Relaxed structures from a DFT study of Nb on Al's site at the antiphase boundary on (110) in IrAl (Pm-3m)

They can include metastable forms and reference structures, such as a clean host or a free molecule. Learned potentials proposed many of the starting structures, and made any amorphous part.

A guest at one site (Al65Ir66Nb), relaxed in r2SCAN:
132
Lattice="0 8.4674 0 -8.9811 0 0 -1.4968 0.7234 23.4705" pbc="T T T"
Ir -8.978 1.729 0.925
Ir -5.985 1.728 0.924
Ir -2.99 1.728 0.924
Al -7.481 3.844 0.934
Al -4.488 3.845 0.933
Al -1.494 3.844 0.934
Ir -8.978 5.962 0.925
Ir -5.985 5.962 0.925
Ir -2.991 5.962 0.925
Al -7.481 8.078 0.933
Al -4.488 8.078 0.932
Al -1.494 8.078 0.933
Al -4.488 1.719 3.048
Ir -8.978 3.837 3.031
Ir -5.985 3.836 3.029
Ir -2.991 3.836 3.029
Ir -8.979 8.069 3.03
Ir -5.985 8.069 3.027
Ir -2.991 8.069 3.027
Al -7.482 1.719 3.051
Al -1.494 1.719 3.051
Al -7.482 5.951 3.052
Al -4.488 5.951 3.051
Al -1.494 5.951 3.052
Ir -8.979 1.707 5.134
Ir -5.983 1.707 5.131
Ir -2.994 1.707 5.131
Ir -8.979 5.94 5.138
Ir -5.985 5.939 5.133
Ir -2.991 5.94 5.133
Al -7.482 3.823 5.171
Al -4.488 3.823 5.17
Al -1.494 3.823 5.171
Al -7.481 8.056 5.166
Al -4.488 8.056 5.16
Al -1.496 8.056 5.166
Ir -8.979 3.793 7.238
Ir -5.985 3.804 7.232
Ir -2.992 3.804 7.232
Ir -8.979 8.045 7.225
Ir -5.98 8.036 7.224
Ir -2.996 8.036 7.224
Al -7.467 1.691 7.294
Al -4.488 1.692 7.307
Al -1.51 1.691 7.292
Al -7.482 5.919 7.305
Al -4.488 5.921 7.301
Al -1.494 5.919 7.304
Ir -8.981 1.581 9.337
Ir -8.979 5.819 9.348
Ir -5.984 1.582 9.352
Ir -2.991 1.581 9.35
Al -7.472 3.745 9.435
Al -4.489 3.725 9.437
Al -1.504 3.746 9.436
Ir -5.977 5.812 9.353
Ir -2.999 5.811 9.351
Al -7.435 7.942 9.382
Al -1.541 7.94 9.383
Al -4.488 7.966 9.439
Nb -8.977 0.426 11.62
Al -5.954 0.46 11.648
Al -3.017 0.46 11.649
Al -8.976 4.685 11.648
Al -5.953 4.686 11.646
Al -3.018 4.687 11.646
Ir -7.462 2.616 11.744
Ir -1.508 2.617 11.744
Ir -4.486 2.613 11.754
Ir -7.454 6.824 11.754
Ir -4.485 6.847 11.757
Ir -1.516 6.823 11.757
Al -8.976 2.517 13.806
Al -5.975 2.505 13.804
Al -2.997 2.504 13.803
Al -8.975 6.718 13.812
Al -5.972 6.731 13.811
Al -3 6.731 13.812
Ir -7.471 4.624 13.858
Ir -4.486 4.62 13.877
Ir -1.5 4.622 13.859
Ir -7.469 8.855 13.881
Ir -4.486 8.857 13.881
Ir -1.502 8.855 13.881
Al -8.976 4.603 15.928
Al -5.987 4.602 15.935
Al -2.985 4.602 15.935
Al -8.976 8.835 15.941
Ir -7.478 2.485 15.967
Ir -4.485 2.488 15.976
Ir -1.493 2.485 15.967
Ir -7.477 6.72 15.973
Ir -4.486 6.716 15.977
Ir -1.494 6.72 15.973
Al -5.974 8.836 15.953
Al -2.998 8.836 15.953
Al -8.976 2.475 18.053
Al -5.984 2.476 18.057
Al -2.988 2.476 18.057
Ir -7.48 4.59 18.073
Ir -4.486 4.591 18.076
Ir -1.491 4.59 18.074
Al -8.976 6.707 18.055
Al -5.984 6.706 18.059
Al -2.988 6.706 18.059
Ir -7.48 8.825 18.078
Ir -4.486 8.824 18.082
Ir -1.492 8.826 18.077
Ir -7.481 2.467 20.18
Ir -4.486 2.466 20.181
Ir -1.492 2.467 20.181
Al -8.977 4.583 20.172
Al -5.983 4.583 20.173
Al -2.99 4.583 20.173
Ir -7.481 6.699 20.181
Ir -4.486 6.699 20.181
Ir -1.492 6.699 20.18
Al -8.977 8.817 20.175
Al -5.984 8.817 20.176
Al -2.988 8.817 20.176
Al -8.977 2.459 22.289
Al -5.984 2.459 22.288
Al -2.99 2.459 22.288
Ir -7.481 4.576 22.288
Ir -4.487 4.575 22.288
Ir -1.493 4.576 22.288
Al -8.977 6.692 22.289
Al -5.984 6.692 22.289
Al -2.99 6.692 22.289
Ir -7.481 8.81 22.288
Ir -4.487 8.809 22.288
Ir -1.493 8.81 22.288

A guest at one site (Al65Ir66Nb), relaxed in r2SCAN:
132
Lattice="0 8.4674 0 -8.9811 0 0 -1.4968 0.7234 23.4705" pbc="T T T"
Ir -8.978 1.729 0.929
Ir -5.985 1.728 0.928
Ir -2.991 1.728 0.928
Al -7.481 3.845 0.938
Al -4.488 3.845 0.937
Al -1.494 3.845 0.937
Ir -8.978 5.962 0.929
Ir -5.985 5.962 0.928
Ir -2.991 5.962 0.928
Al -7.481 8.078 0.938
Al -4.488 8.079 0.938
Al -1.494 8.078 0.938
Ir -8.978 3.839 3.033
Ir -5.985 3.839 3.031
Ir -2.991 3.839 3.031
Ir -8.978 8.073 3.033
Ir -5.985 8.073 3.032
Ir -2.991 8.073 3.032
Al -7.482 1.721 3.055
Al -4.488 1.721 3.055
Al -1.494 1.721 3.055
Al -7.482 5.955 3.055
Al -4.488 5.955 3.054
Al -1.494 5.955 3.055
Ir -8.979 1.712 5.137
Ir -5.985 1.712 5.134
Ir -2.991 1.712 5.134
Ir -8.978 5.946 5.138
Ir -5.986 5.946 5.134
Ir -2.991 5.946 5.134
Al -7.482 3.828 5.172
Al -4.488 3.829 5.169
Al -1.495 3.828 5.172
Al -7.483 8.062 5.174
Al -4.488 8.061 5.172
Al -1.494 8.062 5.174
Ir -8.979 3.81 7.234
Ir -5.984 3.811 7.227
Ir -2.992 3.811 7.228
Ir -8.979 8.045 7.237
Ir -5.985 8.044 7.229
Ir -2.992 8.044 7.229
Al -7.48 1.696 7.307
Al -4.488 1.699 7.297
Al -1.496 1.696 7.307
Al -7.482 5.932 7.308
Al -4.487 5.932 7.301
Al -1.495 5.932 7.308
Ir -5.981 1.589 9.344
Ir -2.996 1.588 9.344
Ir -5.98 5.825 9.346
Ir -2.994 5.824 9.347
Ir -8.98 1.589 9.353
Al -7.473 3.748 9.414
Al -4.488 3.738 9.429
Al -1.503 3.748 9.414
Ir -8.979 5.821 9.357
Al -7.474 7.973 9.433
Al -4.488 7.974 9.425
Al -1.502 7.973 9.434
Al -8.976 0.419 11.607
Al -5.969 0.444 11.625
Al -3.003 0.444 11.626
Al -8.976 4.7 11.625
Al -5.966 4.701 11.628
Al -3.005 4.7 11.629
Ir -7.426 2.61 11.704
Ir -4.486 2.612 11.745
Ir -1.539 2.609 11.702
Ir -7.466 6.842 11.749
Ir -4.487 6.847 11.736
Ir -1.503 6.841 11.748
Nb -8.976 2.496 13.746
Al -5.953 2.49 13.8
Al -3.018 2.489 13.798
Al -8.976 6.724 13.783
Al -5.956 6.727 13.789
Al -3.016 6.727 13.788
Ir -7.454 4.635 13.858
Ir -4.486 4.619 13.87
Ir -1.518 4.635 13.858
Ir -7.463 8.827 13.86
Ir -4.485 8.842 13.869
Ir -1.509 8.826 13.86
Al -8.977 4.605 15.945
Al -5.976 4.598 15.944
Al -2.996 4.598 15.944
Al -8.977 8.814 15.947
Al -5.976 8.823 15.942
Al -2.995 8.822 15.942
Ir -7.458 2.475 15.988
Ir -4.486 2.477 15.982
Ir -1.514 2.475 15.988
Ir -7.475 6.709 15.963
Ir -4.486 6.71 15.977
Ir -1.497 6.709 15.964
Al -8.977 2.467 18.065
Al -5.976 2.467 18.077
Al -2.996 2.467 18.077
Ir -7.479 4.585 18.079
Ir -4.486 4.586 18.083
Ir -1.493 4.585 18.079
Al -8.977 6.701 18.056
Al -5.987 6.701 18.06
Al -2.985 6.702 18.06
Ir -7.479 8.817 18.08
Ir -4.486 8.815 18.083
Ir -1.494 8.817 18.079
Ir -7.481 2.461 20.187
Ir -4.486 2.461 20.189
Ir -1.493 2.461 20.187
Al -8.977 4.579 20.178
Al -5.985 4.58 20.181
Al -2.989 4.58 20.181
Ir -7.481 6.695 20.183
Ir -4.487 6.695 20.183
Ir -1.492 6.695 20.183
Al -8.977 8.811 20.178
Al -5.984 8.81 20.181
Al -2.989 8.81 20.181
Al -8.978 2.457 22.296
Al -5.985 2.457 22.296
Al -2.989 2.457 22.296
Ir -7.481 4.574 22.292
Ir -4.487 4.573 22.292
Ir -1.493 4.574 22.292
Al -8.978 6.69 22.293
Al -5.984 6.69 22.293
Al -2.99 6.69 22.293
Ir -7.481 8.807 22.292
Ir -4.487 8.807 22.292
Ir -1.493 8.807 22.292

A guest at one site (Al65Ir66Nb), relaxed in r2SCAN:
132
Lattice="0 8.4674 0 -8.9811 0 0 -1.4968 0.7234 23.4705" pbc="T T T"
Ir -8.978 1.729 0.933
Ir -5.985 1.729 0.933
Ir -2.991 1.729 0.933
Al -7.481 3.845 0.942
Al -4.488 3.845 0.943
Al -1.494 3.845 0.943
Ir -8.978 5.963 0.934
Ir -5.985 5.962 0.934
Ir -2.991 5.963 0.934
Al -7.481 8.079 0.945
Al -4.489 8.079 0.946
Al -1.493 8.079 0.946
Ir -8.979 3.841 3.037
Ir -5.985 3.841 3.036
Ir -2.991 3.841 3.036
Ir -8.979 8.075 3.037
Ir -5.985 8.075 3.037
Ir -2.991 8.075 3.037
Al -7.482 1.724 3.059
Al -4.488 1.724 3.059
Al -1.494 1.724 3.059
Al -7.482 5.956 3.06
Al -4.488 5.957 3.06
Al -1.494 5.957 3.06
Ir -8.979 1.716 5.139
Ir -5.986 1.715 5.138
Ir -2.991 1.715 5.138
Ir -8.979 5.949 5.14
Ir -5.985 5.949 5.139
Ir -2.991 5.949 5.14
Al -7.482 3.832 5.178
Al -4.488 3.832 5.178
Al -1.494 3.832 5.178
Al -7.482 8.065 5.177
Al -4.489 8.065 5.176
Al -1.494 8.065 5.177
Ir -8.979 3.815 7.237
Ir -5.986 3.815 7.235
Ir -2.991 3.815 7.235
Ir -8.979 8.047 7.235
Ir -5.986 8.047 7.233
Ir -2.991 8.047 7.233
Al -7.482 1.703 7.307
Al -4.488 1.703 7.303
Al -1.494 1.703 7.307
Al -7.483 5.935 7.311
Al -4.488 5.935 7.309
Al -1.493 5.935 7.312
Ir -8.979 1.59 9.349
Ir -5.983 1.592 9.343
Ir -2.993 1.592 9.345
Al -7.481 3.742 9.439
Al -4.488 3.745 9.433
Al -1.494 3.742 9.439
Ir -8.978 5.823 9.361
Ir -5.986 5.821 9.352
Ir -2.99 5.822 9.353
Al -7.48 7.978 9.429
Al -4.488 7.973 9.423
Al -1.495 7.978 9.43
Al -8.976 0.453 11.619
Al -5.967 0.457 11.609
Al -3.004 0.456 11.609
Al -8.976 4.685 11.64
Al -5.987 4.687 11.634
Al -2.984 4.688 11.635
Ir -7.476 2.61 11.732
Ir -4.486 2.614 11.724
Ir -1.494 2.609 11.732
Ir -4.486 6.844 11.725
Ir -7.47 6.852 11.727
Ir -1.499 6.851 11.727
Al -8.976 6.7 13.748
Al -8.976 2.514 13.753
Al -5.971 2.498 13.765
Al -3 2.498 13.764
Ir -4.485 4.613 13.85
Al -5.97 6.715 13.767
Al -3.001 6.714 13.766
Ir -7.45 8.843 13.829
Ir -4.485 8.845 13.849
Ir -1.519 8.842 13.828
Ir -7.47 4.614 13.863
Ir -1.5 4.614 13.862
Al -8.976 4.589 15.923
Al -5.957 4.591 15.923
Al -3.014 4.591 15.923
Nb -8.976 8.826 15.911
Al -5.952 8.824 15.926
Al -3.019 8.824 15.926
Ir -7.454 2.495 15.96
Ir -4.486 2.479 15.964
Ir -1.518 2.495 15.959
Ir -7.459 6.686 15.962
Ir -4.485 6.703 15.964
Ir -1.512 6.686 15.961
Al -8.977 2.481 18.073
Al -5.974 2.468 18.066
Al -2.998 2.468 18.066
Ir -7.474 4.58 18.071
Ir -4.486 4.581 18.081
Ir -1.498 4.58 18.071
Al -8.977 6.679 18.075
Al -5.974 6.693 18.066
Al -2.997 6.693 18.066
Ir -7.459 8.812 18.099
Ir -4.486 8.814 18.085
Ir -1.512 8.812 18.098
Ir -7.478 2.458 20.188
Ir -4.486 2.462 20.19
Ir -1.495 2.459 20.187
Al -8.977 4.576 20.179
Al -5.987 4.576 20.183
Al -2.987 4.576 20.183
Ir -7.478 6.692 20.189
Ir -4.487 6.689 20.191
Ir -1.495 6.692 20.189
Al -8.977 8.809 20.193
Al -5.973 8.809 20.202
Al -3 8.809 20.201
Al -8.978 2.456 22.298
Al -5.985 2.457 22.301
Al -2.989 2.457 22.301
Ir -7.482 4.572 22.295
Ir -4.487 4.572 22.295
Ir -1.493 4.572 22.295
Al -8.978 6.688 22.299
Al -5.985 6.687 22.301
Al -2.99 6.687 22.301
Ir -7.481 8.806 22.3
Ir -4.487 8.806 22.302
Ir -1.494 8.806 22.3

A guest at one site (Al65Ir66Nb), relaxed in r2SCAN:
132
Lattice="0 8.4674 0 -8.9811 0 0 -1.4968 0.7234 23.4705" pbc="T T T"
Ir -8.98 1.728 0.941
Ir -5.982 1.727 0.941
Ir -2.99 1.732 0.943
Al -7.481 3.845 0.948
Ir -8.981 5.962 0.942
Ir -5.981 5.963 0.942
Ir -2.991 5.959 0.944
Al -4.49 3.845 0.951
Al -1.491 3.845 0.951
Al -7.481 8.078 0.962
Al -4.477 8.079 0.97
Al -1.504 8.078 0.969
Ir -8.978 3.841 3.044
Ir -5.986 3.841 3.044
Ir -2.991 3.841 3.045
Ir -8.979 8.075 3.05
Ir -5.984 8.075 3.05
Al -7.482 1.724 3.069
Al -4.489 1.725 3.072
Al -1.494 1.725 3.072
Al -7.482 5.956 3.069
Al -4.489 5.955 3.072
Al -1.494 5.955 3.072
Ir -2.991 8.075 3.052
Ir -8.979 1.716 5.149
Ir -5.986 1.716 5.149
Ir -2.992 1.715 5.15
Ir -8.979 5.949 5.15
Ir -5.986 5.949 5.149
Ir -2.992 5.949 5.15
Al -7.482 3.831 5.187
Al -4.488 3.831 5.188
Al -1.495 3.831 5.188
Al -7.482 8.065 5.19
Al -4.489 8.065 5.192
Al -1.494 8.065 5.192
Ir -8.979 3.814 7.245
Ir -5.986 3.814 7.245
Ir -2.992 3.815 7.245
Ir -8.979 8.048 7.246
Ir -5.985 8.048 7.246
Ir -2.991 8.048 7.246
Al -7.482 1.703 7.319
Al -4.488 1.703 7.319
Al -1.494 1.703 7.319
Al -7.482 5.936 7.32
Al -4.488 5.936 7.32
Al -1.494 5.936 7.32
Ir -8.978 1.587 9.362
Ir -5.985 1.588 9.36
Ir -2.99 1.587 9.361
Al -7.482 3.743 9.446
Al -4.488 3.743 9.445
Al -1.494 3.743 9.446
Ir -8.978 5.82 9.361
Ir -5.985 5.821 9.361
Ir -2.99 5.82 9.361
Al -7.481 7.976 9.445
Al -4.488 7.976 9.444
Al -1.494 7.976 9.446
Al -8.977 0.451 11.642
Al -5.984 0.451 11.64
Al -2.988 0.451 11.64
Al -8.977 4.686 11.646
Al -5.982 4.685 11.644
Al -2.99 4.685 11.645
Ir -7.481 2.609 11.732
Ir -4.487 2.607 11.73
Ir -1.492 2.609 11.731
Ir -7.48 6.841 11.732
Ir -4.487 6.841 11.729
Ir -1.492 6.841 11.731
Al -8.977 2.491 13.772
Al -5.983 2.493 13.77
Al -2.989 2.492 13.769
Ir -4.485 4.612 13.85
Al -8.976 6.723 13.773
Al -5.983 6.722 13.769
Al -2.988 6.722 13.769
Ir -7.479 8.846 13.845
Ir -4.486 8.846 13.84
Ir -1.492 8.846 13.844
Ir -7.479 4.612 13.851
Ir -1.491 4.612 13.851
Ir -7.477 2.476 15.946
Ir -4.485 2.479 15.943
Ir -1.494 2.475 15.946
Al -8.976 4.594 15.908
Al -5.985 4.594 15.906
Al -2.986 4.594 15.906
Ir -7.476 6.711 15.946
Ir -4.486 6.707 15.944
Ir -1.495 6.711 15.946
Al -8.976 8.828 15.893
Al -5.97 8.828 15.886
Al -3.001 8.828 15.885
Al -8.976 2.489 18.014
Al -5.972 2.473 18.026
Al -3 2.473 18.026
Al -8.976 6.677 18.014
Al -5.972 6.693 18.027
Al -3 6.693 18.026
Ir -7.457 8.816 18.033
Ir -1.515 8.816 18.033
Ir -7.473 4.583 18.062
Ir -4.486 4.582 18.053
Ir -1.499 4.583 18.062
Ir -4.486 8.816 18.05
Ir -7.455 2.481 20.173
Ir -4.487 2.465 20.175
Ir -1.518 2.481 20.172
Al -8.977 4.576 20.168
Al -5.96 4.577 20.167
Al -3.013 4.576 20.168
Ir -7.457 6.671 20.176
Ir -4.486 6.687 20.175
Ir -1.516 6.671 20.175
Nb -8.977 8.811 20.164
Al -5.952 8.81 20.168
Al -3.021 8.81 20.168
Al -8.978 2.475 22.316
Al -5.974 2.46 22.305
Al -3 2.46 22.305
Ir -7.474 4.571 22.292
Ir -4.487 4.572 22.3
Ir -1.5 4.571 22.292
Al -8.978 6.667 22.317
Al -5.974 6.683 22.306
Al -3 6.683 22.306
Ir -7.459 8.804 22.319
Ir -4.487 8.806 22.304
Ir -1.514 8.804 22.318

A guest at one site (Al65Ir66Nb), relaxed in r2SCAN:
132
Lattice="0 8.4674 0 -8.9811 0 0 -1.4968 0.7234 23.4705" pbc="T T T"
Ir -2.99 1.729 0.945
Ir -8.984 5.962 0.933
Ir -5.978 5.962 0.934
Ir -2.991 5.963 0.942
Ir -8.999 1.728 0.96
Ir -5.963 1.729 0.961
Al -7.481 3.867 0.965
Al -4.477 3.852 0.953
Al -1.504 3.852 0.953
Al -7.481 8.057 0.966
Al -4.477 8.073 0.954
Al -1.504 8.073 0.954
Ir -8.981 3.84 3.049
Ir -5.982 3.84 3.049
Ir -8.981 8.075 3.05
Ir -5.982 8.075 3.05
Al -7.482 1.723 3.085
Al -4.477 1.723 3.092
Al -1.505 1.723 3.091
Ir -2.991 3.844 3.051
Al -7.481 5.957 3.071
Al -4.491 5.957 3.073
Al -1.491 5.957 3.073
Ir -2.991 8.072 3.052
Ir -8.979 1.715 5.157
Ir -5.984 1.715 5.157
Ir -2.991 1.715 5.16
Al -7.482 3.832 5.192
Al -4.489 3.833 5.195
Al -1.494 3.833 5.195
Ir -8.978 5.949 5.151
Ir -5.986 5.949 5.152
Ir -2.992 5.949 5.152
Al -7.482 8.064 5.193
Al -4.489 8.063 5.196
Al -1.494 8.063 5.196
Ir -8.979 3.814 7.249
Ir -5.985 3.814 7.25
Ir -8.979 8.047 7.25
Ir -5.986 8.047 7.25
Al -7.482 1.702 7.327
Al -4.489 1.702 7.328
Al -1.494 1.702 7.329
Ir -2.991 3.814 7.25
Al -7.482 5.935 7.324
Al -4.488 5.936 7.325
Al -1.495 5.935 7.324
Ir -2.992 8.047 7.25
Ir -8.978 1.585 9.367
Ir -5.984 1.585 9.366
Ir -2.991 1.585 9.368
Ir -8.979 5.819 9.365
Ir -5.985 5.82 9.366
Ir -2.989 5.82 9.365
Al -7.481 3.742 9.451
Al -4.488 3.743 9.451
Al -1.495 3.741 9.452
Al -7.481 7.975 9.452
Al -4.488 7.974 9.452
Al -1.494 7.975 9.452
Al -5.982 0.449 11.65
Al -8.977 4.683 11.65
Al -5.983 4.683 11.65
Al -2.989 4.684 11.649
Al -8.977 0.448 11.651
Al -2.989 0.448 11.65
Ir -7.48 2.605 11.734
Ir -4.486 2.606 11.734
Ir -1.493 2.605 11.735
Ir -7.479 6.839 11.737
Ir -4.488 6.838 11.736
Ir -1.492 6.838 11.736
Al -8.977 2.489 13.774
Al -5.983 2.489 13.773
Al -2.988 2.489 13.774
Al -8.977 6.723 13.778
Al -5.982 6.723 13.778
Al -2.989 6.722 13.777
Ir -7.479 4.611 13.852
Ir -4.485 4.611 13.851
Ir -1.491 4.611 13.852
Ir -7.479 8.844 13.852
Ir -4.486 8.844 13.852
Ir -1.492 8.844 13.852
Ir -7.479 2.476 15.944
Ir -4.486 2.475 15.942
Ir -1.493 2.476 15.944
Al -8.976 4.594 15.909
Al -5.983 4.595 15.906
Al -2.988 4.595 15.906
Ir -4.486 6.709 15.95
Ir -1.491 6.709 15.95
Al -8.976 8.826 15.909
Al -5.983 8.825 15.906
Al -2.988 8.825 15.906
Ir -7.48 6.709 15.95
Al -8.976 2.468 18.016
Al -5.972 2.468 18.011
Al -3 2.467 18.01
Ir -4.486 4.586 18.05
Al -8.977 6.701 18.031
Al -5.986 6.701 18.029
Al -2.986 6.701 18.029
Ir -7.477 4.583 18.052
Ir -1.495 4.583 18.052
Ir -7.477 8.818 18.053
Ir -4.486 8.814 18.051
Ir -1.495 8.818 18.053
Ir -7.459 2.462 20.142
Ir -1.514 2.462 20.141
Al -8.977 4.601 20.136
Al -5.973 4.585 20.147
Al -3 4.585 20.147
Al -8.977 8.791 20.137
Al -5.973 8.806 20.148
Al -3 8.806 20.148
Ir -4.487 2.461 20.157
Ir -7.474 6.696 20.168
Ir -4.486 6.695 20.16
Ir -1.499 6.696 20.168
Nb -8.977 2.457 22.286
Al -5.953 2.457 22.286
Al -3.021 2.457 22.286
Ir -7.457 4.597 22.285
Ir -4.487 4.58 22.286
Ir -1.518 4.596 22.284
Al -8.977 6.691 22.286
Al -5.96 6.691 22.286
Al -3.013 6.691 22.286
Ir -7.456 8.785 22.288
Ir -4.487 8.801 22.286
Ir -1.517 8.785 22.287
